Relaxed surfaces of ScCl3 (R-3)

Miller indices refer to the conventional cell with roughly a = 6.4 Å, c = 17.5 Å. A slab's termination, or an adsorbate's site, needn't be the most stable one. Unless it was free, the lattice is the bulk crystal's, which may come from another functional.

A (0001) slab (18 Cl and 6 Sc atoms), relaxed in r2SCAN+rVV10:
24
Lattice="6.3495 0 0 -3.1747 5.4988 0 0 0 29.4814" pbc="T T F"
Cl 2.27 0.001 7.453
Cl 5.214 1.966 7.453
Cl 2.04 3.532 7.453
Sc 3.175 1.833 8.87
Sc 0 3.666 8.868
Cl 1.129 1.959 10.281
Cl -2.043 3.542 10.281
Cl 0.914 5.497 10.281
Cl 2.042 0.124 13.33
Cl 5.221 1.707 13.33
Cl 2.261 3.668 13.33
Sc 0 0 14.743
Sc 3.175 1.833 14.739
Cl 4.303 0.126 16.152
Cl 1.132 1.709 16.152
Cl 4.089 3.663 16.152
Cl -0.914 1.835 19.201
Cl 2.043 3.79 19.201
Cl -1.129 5.373 19.201
Sc 0 0 20.611
Sc 0 3.666 20.613
Cl 0.904 1.832 22.028
Cl -2.04 3.799 22.028
Cl 1.136 5.366 22.028

A (0001) slab (24 Cl and 8 Sc atoms), relaxed in r2SCAN+rVV10 with the first 10 atoms held:
32
Lattice="6.3495 0 0 -3.1747 5.4988 0 0 0 35.3568" pbc="T T F"
Sc 0 0 14.743
Sc 3.175 1.833 14.739
Cl 4.302 0.124 16.156
Cl 1.131 1.712 16.156
Cl 4.092 3.663 16.156
Cl -0.917 1.835 19.201
Cl 2.044 3.787 19.201
Cl -1.127 5.375 19.201
Sc 0 0 20.614
Sc 0 3.666 20.618
Cl 2.27 0.001 7.453
Cl 5.214 1.966 7.453
Cl 2.04 3.532 7.453
Sc 3.175 1.833 8.87
Sc 0 3.666 8.868
Cl 1.129 1.959 10.281
Cl -2.043 3.542 10.281
Cl 0.914 5.497 10.281
Cl 2.042 0.124 13.33
Cl 5.221 1.707 13.33
Cl 2.261 3.668 13.33
Cl 0.914 1.83 22.027
Cl -2.047 3.792 22.027
Cl 1.132 5.375 22.027
Cl 2.261 0.002 25.076
Cl 5.218 1.957 25.076
Cl 2.046 3.54 25.076
Sc 3.175 1.833 26.489
Sc 0 3.666 26.486
Cl 1.134 1.967 27.904
Cl -2.039 3.533 27.904
Cl 0.904 5.498 27.904
